Relaxed structures from a DFT study of N on O's site in amorphous InGaZnO4 of low density (5.24 g/cm³)

They can include metastable forms and reference structures, such as a clean host or a free molecule. Learned potentials proposed many of the starting structures, and made any amorphous part.

A periodic cell (Ga24In24NO95Zn24, charge +1), relaxed in r2SCAN:
168
Lattice="13.1051 0 0 0 13.1051 0 0 0 13.1051" pbc="T T T"
O 0.538 0.554 0.043
Zn 10.711 4.536 0.209
Ga 9.683 7.647 0.158
Zn 4.88 2.205 0.296
O 1.374 5.448 0.348
O 11.404 8.171 0.309
O 9.348 5.883 0.534
O 5.575 9.433 0.489
Zn 7.478 9.996 0.503
Ga 4.65 11.099 0.455
O 5.06 4.202 0.567
In 2.506 7.224 0.593
Zn 12.464 12.102 0.572
O 2.847 11.37 0.695
O 3.252 1.326 0.93
O 10.784 13.069 0.867
O 7.958 11.886 0.954
O 6.643 6.663 1.114
O 8.691 8.723 1.279
O 6.309 2.125 1.694
Ga 0.623 4.476 1.729
O 10.224 3.387 1.841
O 12.09 5.485 1.812
Zn 5.474 8.004 1.83
O 1.187 8.363 1.774
Zn 1.491 10.342 1.828
In 1.523 0.83 1.924
Ga 8.125 6.006 1.902
In 6.374 0.026 2.027
O 0.458 2.659 2.007
In 12.472 7.56 2.036
Ga 9.404 12.539 1.965
Ga 5.645 3.819 2.247
O 3.734 7.171 2.333
Zn 11.754 2.21 2.411
O 5.158 11.452 2.394
O 0.331 12.073 2.377
O 7.339 4.454 2.644
In 8.456 2.64 2.652
Zn 9.782 9.296 2.72
O 8.265 0.646 2.832
O 10.104 11.242 3.113
In 10.787 4.865 3.408
O 1.37 5.069 3.351
O 9.184 6.309 3.385
O 4.396 3.908 3.536
Zn 3.259 5.575 3.518
O 11.36 8.494 3.457
O 2.579 10.254 3.493
O 11.019 0.909 3.569
O 5.779 8.627 3.719
O 2.35 0.493 3.796
In 12.032 12.242 3.838
Zn 6.149 10.476 3.9
In 3.69 12.008 3.864
O 5.254 0.549 4.027
In 3.57 8.565 4.04
O 12.048 3.393 4.289
O 7.57 11.619 4.27
O 9.074 3.44 4.536
O 8.894 9.09 4.62
Zn 8.111 5.125 4.666
Ga 0.526 4.213 4.764
O 11.756 6.002 4.938
Ga 9.262 11.003 4.894
In 4.425 2.307 4.953
Zn 7.156 8.082 5.006
Zn 10.713 1.969 5.142
O 3.445 6.803 5.059
In 10.418 7.62 5.158
In 6.992 0.264 5.262
O 1.86 2.935 5.278
O 4.588 10.701 5.32
Ga 1.623 1.087 5.395
O 6.695 6.16 5.378
O 11.127 11.493 5.523
O 0.044 0.237 5.684
O 8.937 0.828 5.863
O 6.413 2.256 6.004
Zn 4.824 5.882 5.959
O 9.393 5.953 6.215
O 3.24 0.905 6.298
O 4.189 3.95 6.341
O 0.458 4.626 6.603
In 11.26 4.84 6.636
In 8.454 2.714 6.708
O 8.786 11.138 6.691
O 10.531 2.925 6.85
Ga 2.35 3.901 6.941
Ga 12.15 12.292 6.854
O 7.435 8.35 7.017
O 6.077 12.531 7.005
O 10.541 8.669 7.079
Ga 4.767 11.219 7.054
In 7.68 6.229 7.375
Ga 8.866 9.473 7.43
Zn 5.607 3.385 7.527
Zn 9.252 12.83 7.458
O 0.037 10.985 7.641
O 5.454 6.482 7.819
O 7.421 4.137 7.898
O 2.61 5.473 7.885
O 11.077 0.001 8.147
O 3.41 11.978 8.101
Ga 3.115 0.831 8.166
Zn 0.615 5.868 8.208
In 12.286 9.18 8.163
O 2.278 2.58 8.305
O 0.647 7.784 8.273
Zn 5.659 8.309 8.264
O 5.274 10.114 8.43
O 8.03 0.966 8.525
Ga 6.329 0.281 8.573
O 11.519 5.618 8.552
O 4.899 1.521 8.709
Zn 1.528 11.387 8.81
Ga 4.041 5.849 8.919
O 12.502 2.74 9.108
O 8.48 10.023 9.12
Ga 11.372 1.343 9.373
O 5.019 4.306 9.397
O 8.502 6.379 9.367
O 1.791 0.159 9.516
Ga 1.117 3.098 9.644
O 9.931 2.514 9.779
Zn 11.164 4.053 9.762
O 3.642 7.416 9.8
Zn 6.694 10.381 9.825
Zn 7.183 4.56 9.862
O 0.979 4.912 9.973
In 10.581 6.87 9.96
O 11.181 8.879 9.958
In 1.662 7.982 10.116
O 0.996 10.029 10.15
Zn 4.293 11.834 10.063
O 6.195 12.386 10.125
Ga 8.403 1.671 10.243
Ga 5.134 2.662 10.225
O 6.293 8.39 10.294
O 6.967 2.742 10.576
N 2.586 12.611 10.643
Ga 7.581 7.207 10.764
In 9.488 10.022 10.847
O 11.69 0.816 11.124
O 1.27 2.422 11.324
O 11.011 5.317 11.289
O 0.037 7.364 11.28
O 6.843 5.679 11.447
O 8.562 0.349 11.516
O 9.11 7.96 11.517
In 4.562 8.516 11.532
O 4.269 2.093 11.619
O 4.308 10.598 11.558
O 7.604 10.612 11.686
In 0.064 5.32 11.782
In 12.368 9.279 11.85
In 2.07 10.786 11.897
O 10.908 10.95 11.9
Ga 7.136 12.38 12.025
In 2.566 0.977 12.116
O 2.459 8.634 12.092
Zn 10.363 12.851 12.075
Ga 12.796 1.889 12.161
O 4.315 6.791 12.629
O 12.288 3.548 12.758
Ga 5.715 5.696 12.908
O 0.321 10.549 13.092
O 5.638 12.691 13.067

A periodic cell (Ga24In24NO95Zn24, charge +1), relaxed in HSE06:
168
Lattice="13.1051 0 0 0 13.1051 0 0 0 13.1051" pbc="T T T"
O 0.534 0.584 0.064
Ga 9.687 7.651 0.146
Zn 10.711 4.527 0.193
Zn 4.842 2.229 0.306
O 1.387 5.459 0.341
O 11.402 8.188 0.286
O 9.362 5.886 0.52
O 5.581 9.441 0.509
Zn 7.479 9.984 0.488
Ga 4.659 11.094 0.455
O 5.053 4.217 0.594
In 2.509 7.236 0.586
Zn 12.495 12.111 0.579
O 2.858 11.342 0.686
O 10.781 13.013 0.845
O 3.227 1.318 0.919
O 7.946 11.866 0.95
O 6.649 6.647 1.131
O 8.707 8.725 1.264
O 6.273 2.108 1.689
Ga 0.648 4.506 1.736
O 12.127 5.528 1.81
Zn 5.481 8 1.834
O 1.193 8.373 1.764
Zn 1.513 10.351 1.836
In 1.519 0.86 1.935
O 10.238 3.429 1.872
Ga 8.136 5.97 1.879
Ga 9.398 12.515 1.931
In 6.382 0.033 2.015
O 0.474 2.693 2.018
In 12.474 7.606 2.002
Ga 5.658 3.799 2.255
O 3.727 7.183 2.328
O 5.154 11.488 2.4
O 0.332 12.093 2.392
Zn 11.775 2.27 2.457
O 7.361 4.419 2.612
In 8.492 2.639 2.674
Zn 9.772 9.303 2.723
O 8.284 0.659 2.757
O 10.098 11.252 3.113
In 10.828 4.937 3.384
O 1.386 5.064 3.368
O 9.185 6.291 3.361
O 11.347 8.474 3.437
Zn 3.273 5.578 3.521
O 2.599 10.255 3.509
O 11.048 0.942 3.586
O 4.426 3.906 3.558
O 5.773 8.65 3.726
O 2.352 0.488 3.794
In 12.024 12.266 3.834
Zn 6.135 10.506 3.901
In 3.693 12.018 3.869
In 3.573 8.562 4.025
O 5.262 0.561 4.05
O 12.031 3.448 4.288
O 7.571 11.641 4.278
O 9.019 3.414 4.567
O 8.895 9.097 4.622
Zn 8.133 5.14 4.659
Ga 0.534 4.211 4.772
Ga 9.259 11.017 4.89
In 4.448 2.308 4.972
O 11.742 6.034 4.955
Zn 7.149 8.076 5
Zn 10.684 2 5.144
O 3.463 6.819 5.05
In 10.423 7.647 5.163
In 6.966 0.25 5.3
O 1.835 2.922 5.296
O 4.591 10.744 5.326
Ga 1.633 1.073 5.399
O 6.698 6.155 5.377
O 11.128 11.51 5.506
O 0.07 0.206 5.692
O 8.905 0.833 5.873
O 6.393 2.239 6.045
Zn 4.822 5.88 5.962
O 9.385 5.979 6.202
O 3.239 0.915 6.311
O 4.179 3.941 6.345
O 0.451 4.632 6.599
In 11.242 4.856 6.622
In 8.433 2.719 6.695
O 8.802 11.138 6.688
O 10.501 2.959 6.843
Ga 12.153 12.276 6.849
Ga 2.344 3.878 6.948
O 7.441 8.338 7.012
O 6.08 12.522 7.034
O 10.546 8.684 7.063
Ga 4.762 11.222 7.067
In 7.677 6.223 7.363
Ga 8.864 9.472 7.415
Zn 5.598 3.391 7.541
Zn 9.254 12.838 7.459
O 0.01 10.961 7.654
O 5.448 6.476 7.82
O 7.422 4.144 7.886
O 2.608 5.444 7.897
O 11.087 0.004 8.135
O 3.407 11.976 8.111
Ga 3.113 0.821 8.178
Zn 0.618 5.865 8.199
In 12.28 9.153 8.158
O 2.266 2.563 8.312
O 0.647 7.782 8.288
Zn 5.68 8.303 8.258
O 5.271 10.102 8.422
O 8.027 0.95 8.547
O 11.486 5.615 8.534
Ga 6.328 0.28 8.593
O 4.889 1.502 8.739
Zn 1.515 11.373 8.806
Ga 4.038 5.841 8.917
O 12.498 2.721 9.101
O 8.477 9.998 9.108
Ga 11.372 1.33 9.378
O 5.017 4.296 9.399
O 8.479 6.37 9.363
O 1.804 0.122 9.54
Ga 1.103 3.093 9.641
Zn 11.172 4.043 9.743
O 9.935 2.498 9.795
O 3.624 7.387 9.817
Zn 6.693 10.375 9.821
Zn 7.175 4.553 9.861
In 10.55 6.842 9.944
O 11.182 8.826 9.943
O 0.945 4.899 9.971
In 1.664 7.985 10.123
Zn 4.287 11.836 10.085
O 6.194 12.373 10.132
Ga 5.132 2.656 10.236
O 1.014 10.021 10.157
Ga 8.405 1.663 10.253
O 6.285 8.378 10.297
O 6.966 2.734 10.569
N 2.579 12.616 10.66
Ga 7.567 7.196 10.764
In 9.486 9.985 10.821
O 11.694 0.815 11.127
O 1.26 2.409 11.313
O 11.028 5.321 11.268
O 0.075 7.375 11.314
O 8.558 0.344 11.524
O 6.833 5.675 11.457
O 9.099 7.944 11.508
In 4.554 8.508 11.52
O 4.245 2.121 11.624
O 4.316 10.577 11.557
O 7.627 10.603 11.673
In 0.069 5.333 11.781
In 12.374 9.285 11.829
O 10.915 10.931 11.817
In 2.082 10.779 11.897
Ga 7.142 12.362 12.023
In 2.555 0.986 12.113
O 2.474 8.632 12.091
Zn 10.37 12.822 12.054
Ga 12.791 1.894 12.16
O 4.33 6.813 12.649
O 12.29 3.558 12.742
Ga 5.712 5.699 12.922
O 0.323 10.554 13.066
O 5.65 12.67 13.064

A periodic cell (Ga24In24NO95Zn24, net moment 1 μB), relaxed in r2SCAN:
168
Lattice="13.1051 0 0 0 13.1051 0 0 0 13.1051" pbc="T T T"
Zn 4.993 1.919 0.137
Zn 10.703 4.542 0.139
Ga 9.677 7.665 0.146
O 5.708 12.647 0.051
O 0.23 10.475 0.245
O 5.152 4.093 0.331
O 1.321 5.47 0.291
O 11.413 8.182 0.342
O 9.334 5.906 0.535
O 5.647 9.478 0.547
Zn 7.55 10.152 0.536
In 2.526 7.156 0.604
Ga 4.666 11.089 0.557
O 3.227 1.302 0.723
Zn 12.423 12.103 0.708
O 2.855 11.284 0.868
O 10.786 0.008 0.965
O 6.611 6.651 1.143
O 8.721 8.784 1.245
O 8.112 11.876 1.287
O 6.364 2.019 1.572
O 10.246 3.267 1.639
Ga 0.543 4.409 1.62
O 12.03 5.45 1.741
In 1.556 0.799 1.8
Zn 5.487 8.029 1.845
O 0.433 2.589 1.914
Ga 8.102 5.982 1.901
Ga 5.631 3.723 2.043
In 12.516 7.494 2.027
O 1.279 8.281 1.953
Zn 1.401 10.338 2.007
In 6.491 13.03 2.152
O 3.775 7.045 2.282
Ga 9.552 12.656 2.277
Zn 11.739 2.085 2.367
In 8.439 2.64 2.461
O 7.29 4.401 2.538
O 5.091 11.47 2.457
O 0.315 12.138 2.5
Zn 9.91 9.334 2.594
O 8.273 0.715 3.089
O 1.291 5.095 3.225
In 10.748 4.751 3.323
O 4.422 3.825 3.383
O 9.156 6.238 3.388
O 11.377 8.454 3.429
O 10.163 11.21 3.364
O 10.941 0.803 3.549
Zn 3.227 5.408 3.463
O 2.486 0.643 3.63
O 2.526 10.253 3.624
O 5.588 8.586 3.781
In 3.33 8.405 3.903
In 3.65 12.075 3.907
O 5.39 0.589 4.048
Zn 5.914 10.431 4.005
In 12.172 12.325 4.142
O 12.078 3.314 4.188
O 7.367 11.596 4.228
O 9.217 3.468 4.268
O 8.735 8.904 4.417
Ga 0.417 4.362 4.718
Zn 8.114 4.977 4.711
Ga 8.909 10.743 4.697
O 11.757 5.916 4.843
In 4.666 2.372 4.917
Zn 7.05 7.956 4.931
Zn 10.523 2.064 5.049
O 3.346 6.668 4.983
In 10.335 7.524 5.022
Ga 1.748 1.355 5.167
O 1.895 3.191 5.186
In 7.176 0.357 5.264
O 6.695 6.063 5.39
O 4.513 10.896 5.414
O 0.268 0.434 5.574
O 9.083 0.852 5.993
O 6.647 2.373 5.961
Zn 4.795 5.938 5.961
O 11.607 11.688 5.983
O 3.32 1.074 6.127
O 9.371 5.936 6.183
O 4.285 3.994 6.31
O 8.93 11.018 6.482
O 0.403 4.703 6.587
In 11.247 4.908 6.653
O 10.501 3.02 6.808
Ga 2.414 4.003 6.855
O 7.39 8.367 6.947
O 10.505 8.608 6.948
Zn 10.039 12.543 6.896
O 6.323 12.582 7.006
Ga 4.879 11.434 7.089
Ga 12.862 12.602 7.156
In 8.559 2.525 7.257
In 7.687 6.25 7.391
Ga 8.864 9.429 7.391
Zn 5.708 3.383 7.47
O 2.628 5.571 7.798
O 5.417 6.557 7.817
Ga 2.883 0.919 7.928
O 0.274 10.931 7.866
In 12.207 9.286 7.985
O 7.409 4.211 8.053
O 11.335 0.061 8.216
Zn 0.624 5.939 8.153
Zn 5.655 8.404 8.179
O 1.172 0.215 8.311
O 2.324 2.719 8.265
O 0.548 7.85 8.266
O 3.924 12.524 8.29
O 5.187 10.192 8.416
Ga 6.18 0.404 8.567
O 5.035 1.882 8.6
O 11.508 5.679 8.567
O 7.865 1.125 8.695
Ga 3.991 5.948 8.938
O 8.434 10.091 9.036
O 12.414 2.859 9.157
O 8.596 6.619 9.293
Ga 11.326 1.416 9.406
Zn 1.179 11.659 9.383
Ga 1.066 3.171 9.544
O 9.81 2.587 9.647
Zn 11.034 4.132 9.737
O 4.929 4.547 9.712
O 3.511 7.532 9.767
O 11.126 9.041 9.834
Zn 6.66 10.45 9.773
Zn 7.06 4.679 9.95
O 1.034 4.977 9.94
In 10.707 6.995 9.991
In 1.509 8.057 10.113
Zn 4.181 11.809 10.11
O 6.115 12.438 10.127
Ga 5.109 2.795 10.235
O 6.274 8.474 10.253
Ga 8.302 1.804 10.363
O 0.742 10.031 10.488
Ga 7.648 7.36 10.696
O 6.92 2.917 10.793
In 9.477 10.142 10.762
N 2.394 12.262 10.774
O 1.236 2.292 11.14
O 11.516 0.961 11.199
O 12.907 7.377 11.168
O 10.948 5.328 11.297
O 4.388 1.723 11.434
O 6.959 5.856 11.47
O 9.167 8.081 11.509
In 4.517 8.501 11.467
O 8.47 0.472 11.628
O 4.306 10.587 11.622
In 0.029 5.353 11.71
O 7.629 10.732 11.686
Ga 6.994 12.471 11.846
In 2.533 0.879 11.932
In 12.274 9.38 11.875
O 10.852 11.037 11.925
Ga 12.799 1.901 12.143
O 2.393 8.554 12.122
In 2.012 10.667 12.165
Zn 10.257 12.923 12.209
O 4.335 6.792 12.587
O 12.392 3.594 12.733
Ga 5.753 5.709 12.863
O 0.504 0.493 13.069

A periodic cell (Ga24In24NO95Zn24, net moment 1 μB), relaxed in HSE06:
168
Lattice="13.1051 0 0 0 13.1051 0 0 0 13.1051" pbc="T T T"
O 5.71 12.639 0.021
Zn 4.961 2.025 0.15
Zn 10.712 4.539 0.132
Ga 9.645 7.662 0.133
O 0.22 10.481 0.228
O 1.361 5.444 0.319
O 11.367 8.196 0.33
O 5.124 4.121 0.393
O 9.33 5.904 0.529
O 5.606 9.487 0.512
Zn 7.521 10.137 0.508
Ga 4.651 11.115 0.534
In 2.503 7.178 0.606
O 3.232 1.308 0.742
Zn 12.44 12.114 0.723
O 2.848 11.296 0.85
O 10.754 13.035 0.934
O 6.597 6.635 1.18
O 8.693 8.775 1.232
O 8.051 11.856 1.273
O 6.356 2.038 1.572
O 10.26 3.3 1.655
Ga 0.592 4.459 1.69
In 1.551 0.838 1.804
O 12.06 5.466 1.756
Zn 5.468 8.037 1.829
O 0.453 2.636 1.895
Ga 8.107 5.971 1.896
O 1.228 8.289 1.905
In 12.478 7.524 1.994
Zn 1.404 10.335 1.997
Ga 5.65 3.73 2.086
In 6.47 13.065 2.115
Ga 9.507 12.61 2.218
O 3.742 7.097 2.296
Zn 11.769 2.157 2.404
O 5.081 11.507 2.438
In 8.476 2.642 2.472
O 7.319 4.386 2.538
O 0.326 12.158 2.504
Zn 9.869 9.319 2.602
O 8.281 0.713 3.02
In 10.761 4.783 3.329
O 1.316 5.111 3.292
O 10.137 11.212 3.337
O 4.444 3.847 3.422
O 9.163 6.245 3.374
O 11.348 8.436 3.417
O 10.968 0.848 3.536
Zn 3.249 5.452 3.484
O 2.487 0.651 3.62
O 2.541 10.249 3.614
O 5.605 8.624 3.769
In 3.379 8.438 3.934
In 3.633 12.08 3.879
O 5.397 0.611 4.036
Zn 5.914 10.477 3.98
In 12.166 12.367 4.116
O 12.092 3.355 4.186
O 7.383 11.61 4.238
O 9.233 3.486 4.264
O 8.747 8.916 4.438
Zn 8.133 5.006 4.699
Ga 8.924 10.76 4.7
Ga 0.421 4.379 4.765
In 4.675 2.37 4.928
O 11.734 5.927 4.872
Zn 7.051 7.966 4.926
Zn 10.524 2.074 5.044
O 3.38 6.715 5.003
In 10.342 7.536 5.037
In 7.157 0.355 5.249
Ga 1.744 1.35 5.158
O 1.868 3.183 5.234
O 6.691 6.071 5.38
O 4.513 10.941 5.394
O 0.288 0.4 5.559
O 11.563 11.731 5.926
O 9.055 0.86 5.958
O 6.642 2.365 5.955
Zn 4.797 5.927 5.979
O 3.312 1.081 6.119
O 9.359 5.955 6.187
O 4.29 3.978 6.317
O 8.928 11.011 6.486
O 0.369 4.708 6.617
In 11.225 4.909 6.664
O 10.475 3.028 6.801
Ga 2.44 3.96 6.885
O 7.396 8.355 6.949
Zn 10.014 12.564 6.884
O 10.515 8.599 6.961
O 6.316 12.602 7.004
Ga 4.872 11.46 7.075
Ga 12.826 12.56 7.134
In 8.537 2.531 7.206
In 7.662 6.24 7.369
Ga 8.869 9.42 7.373
Zn 5.709 3.373 7.485
O 2.642 5.524 7.823
O 5.411 6.564 7.822
O 0.2 10.878 7.837
Ga 2.8 0.86 7.891
O 7.422 4.207 8.024
In 12.216 9.205 8.036
O 11.315 0.058 8.197
Zn 0.643 5.913 8.176
Zn 5.656 8.412 8.177
O 1.122 0.169 8.283
O 2.335 2.672 8.281
O 0.574 7.814 8.326
O 3.854 12.491 8.256
O 5.213 10.21 8.382
Ga 6.265 0.419 8.563
O 5.111 1.865 8.619
O 11.45 5.664 8.572
O 7.942 1.138 8.685
Ga 4.004 5.94 8.952
O 8.454 10.044 9.033
O 12.438 2.825 9.154
O 8.492 6.563 9.317
Zn 1.168 11.601 9.347
Ga 11.342 1.391 9.404
Ga 1.079 3.141 9.556
O 9.868 2.581 9.728
O 4.957 4.528 9.682
Zn 6.68 10.458 9.747
Zn 11.101 4.112 9.781
O 3.525 7.505 9.807
Zn 7.087 4.682 9.945
O 11.132 8.918 9.871
O 1.014 4.939 9.956
In 10.561 6.93 9.956
Zn 4.197 11.834 10.065
O 6.141 12.446 10.103
Ga 5.15 2.785 10.231
In 1.547 8.047 10.159
O 6.24 8.496 10.264
Ga 8.344 1.807 10.37
O 0.756 10.003 10.496
Ga 7.572 7.356 10.718
O 6.958 2.919 10.786
In 9.479 10.086 10.754
N 2.396 12.287 10.787
O 1.257 2.249 11.137
O 11.569 0.891 11.176
O 10.974 5.376 11.297
O 13.077 7.38 11.334
O 4.382 1.779 11.451
O 6.91 5.853 11.491
O 9.104 8.056 11.502
In 4.516 8.535 11.504
O 8.481 0.456 11.614
O 4.261 10.63 11.585
In 0.056 5.35 11.738
O 7.64 10.727 11.662
Ga 7.007 12.463 11.836
In 12.291 9.342 11.877
O 10.866 10.991 11.853
In 2.565 0.889 11.961
Ga 12.808 1.88 12.121
O 2.451 8.6 12.157
In 1.991 10.676 12.165
Zn 10.28 12.877 12.163
O 12.35 3.574 12.64
O 4.334 6.825 12.626
Ga 5.726 5.719 12.893
O 0.516 0.51 13.092

A periodic cell (Ga24In24NO95Zn24, charge -1), relaxed in r2SCAN:
168
Lattice="13.1051 0 0 0 13.1051 0 0 0 13.1051" pbc="T T T"
Zn 4.957 1.91 0.144
Zn 10.674 4.542 0.113
O 5.706 12.635 0.066
Ga 9.698 7.668 0.152
O 5.148 4.106 0.323
O 1.299 5.449 0.293
O 0.246 10.471 0.261
O 11.442 8.164 0.359
O 9.329 5.911 0.52
Ga 4.691 11.027 0.536
In 2.53 7.13 0.599
Zn 7.592 10.172 0.572
O 3.171 1.337 0.715
O 5.742 9.48 0.662
Zn 12.433 12.103 0.675
O 2.884 11.201 0.871
O 10.807 0.108 0.986
O 6.626 6.646 1.156
O 8.765 8.795 1.256
O 8.152 11.921 1.28
O 6.339 2.018 1.567
O 10.192 3.246 1.592
Ga 0.49 4.363 1.599
O 12.005 5.435 1.745
In 1.516 0.836 1.813
Ga 8.118 5.972 1.906
Zn 5.508 8.014 1.887
O 0.307 2.56 1.985
Ga 5.618 3.728 2.033
O 1.299 8.243 1.985
Zn 1.414 10.323 1.984
Zn 11.589 1.879 2.052
In 12.528 7.465 2.06
In 6.478 13.023 2.15
O 3.787 7.02 2.275
Ga 9.556 12.69 2.32
In 8.403 2.643 2.475
O 7.275 4.404 2.542
O 5.083 11.471 2.47
O 0.302 12.158 2.48
Zn 9.952 9.34 2.599
O 8.238 0.723 3.111
O 1.278 5.052 3.198
In 10.776 4.703 3.332
O 4.41 3.816 3.373
Zn 3.211 5.389 3.45
O 9.187 6.216 3.377
O 11.411 8.475 3.447
O 10.159 11.213 3.366
O 10.902 0.799 3.523
O 2.489 0.651 3.619
O 2.499 10.244 3.634
O 5.567 8.575 3.828
In 3.293 8.385 3.88
In 3.632 12.071 3.894
O 5.393 0.593 4.047
Zn 5.887 10.43 4.017
In 12.17 12.343 4.126
O 7.363 11.578 4.229
O 12.054 3.342 4.331
O 9.218 3.461 4.261
O 8.749 8.89 4.415
Ga 0.446 4.336 4.722
Zn 8.142 4.989 4.717
Ga 8.904 10.728 4.698
O 11.768 5.952 4.833
In 4.671 2.372 4.914
Zn 7.06 7.961 4.944
Zn 10.549 2.068 5.042
O 3.329 6.649 4.969
In 10.357 7.534 5.039
Ga 1.75 1.353 5.164
O 1.925 3.19 5.188
In 7.173 0.35 5.265
O 6.709 6.065 5.391
O 4.49 10.922 5.424
O 0.243 0.459 5.514
Zn 4.803 5.952 5.945
O 9.089 0.847 5.984
O 6.657 2.377 5.954
O 11.619 11.697 5.968
O 3.332 1.08 6.113
O 9.386 5.931 6.177
O 4.304 4.006 6.301
O 8.936 11.01 6.482
O 0.434 4.709 6.587
In 11.274 4.883 6.613
O 10.488 3.015 6.827
Ga 2.436 4.016 6.856
Zn 10.047 12.538 6.879
O 7.423 8.36 6.954
O 10.523 8.627 6.969
O 6.328 12.581 7.005
Ga 4.872 11.444 7.103
Ga 12.878 12.628 7.133
In 8.555 2.5 7.269
In 7.713 6.244 7.397
Ga 8.88 9.437 7.422
Zn 5.727 3.391 7.458
O 2.643 5.591 7.785
O 5.428 6.557 7.806
Ga 2.875 0.928 7.911
O 0.274 10.979 7.899
In 12.222 9.334 8.018
O 7.42 4.214 8.063
Zn 0.628 5.95 8.138
O 11.328 0.063 8.202
O 1.156 0.306 8.189
Zn 5.691 8.404 8.156
O 2.368 2.752 8.279
O 0.529 7.854 8.264
O 3.988 12.588 8.321
O 5.204 10.18 8.392
O 11.503 5.67 8.537
Ga 6.122 0.394 8.574
O 5.056 1.929 8.607
O 7.828 1.11 8.7
Ga 4.003 5.954 8.93
O 8.421 10.111 9.056
O 12.408 2.859 9.159
O 8.629 6.622 9.295
Ga 11.312 1.418 9.382
Zn 1.17 11.753 9.414
Ga 1.067 3.173 9.52
O 9.787 2.575 9.623
Zn 11.001 4.131 9.686
O 4.936 4.579 9.749
O 3.487 7.526 9.753
O 11.11 9.061 9.844
Zn 6.622 10.448 9.803
O 1.029 4.982 9.921
Zn 7.064 4.682 9.958
In 10.755 6.994 9.99
In 1.479 8.049 10.121
Ga 5.104 2.817 10.248
O 6.29 8.447 10.229
Zn 4.146 11.899 10.232
O 6.101 12.443 10.157
Ga 8.28 1.795 10.356
O 0.697 9.977 10.511
Ga 7.677 7.361 10.695
O 6.92 2.925 10.809
In 9.478 10.153 10.78
N 2.348 12.276 10.808
O 1.227 2.343 11.145
O 12.848 7.335 11.141
O 11.491 0.975 11.184
O 10.937 5.287 11.279
O 4.368 1.744 11.438
In 4.502 8.464 11.42
O 6.99 5.86 11.48
O 9.185 8.088 11.519
O 8.466 0.478 11.637
In 0.024 5.324 11.697
O 4.405 10.508 11.663
O 7.641 10.735 11.708
In 2.499 0.875 11.914
In 12.286 9.376 11.895
Ga 6.993 12.468 11.861
O 10.84 11.048 11.983
Ga 12.787 1.914 12.102
O 2.369 8.517 12.123
In 2.042 10.665 12.13
Zn 10.25 12.939 12.218
O 4.349 6.788 12.584
O 12.39 3.589 12.771
Ga 5.775 5.717 12.864
O 0.453 0.531 13.084
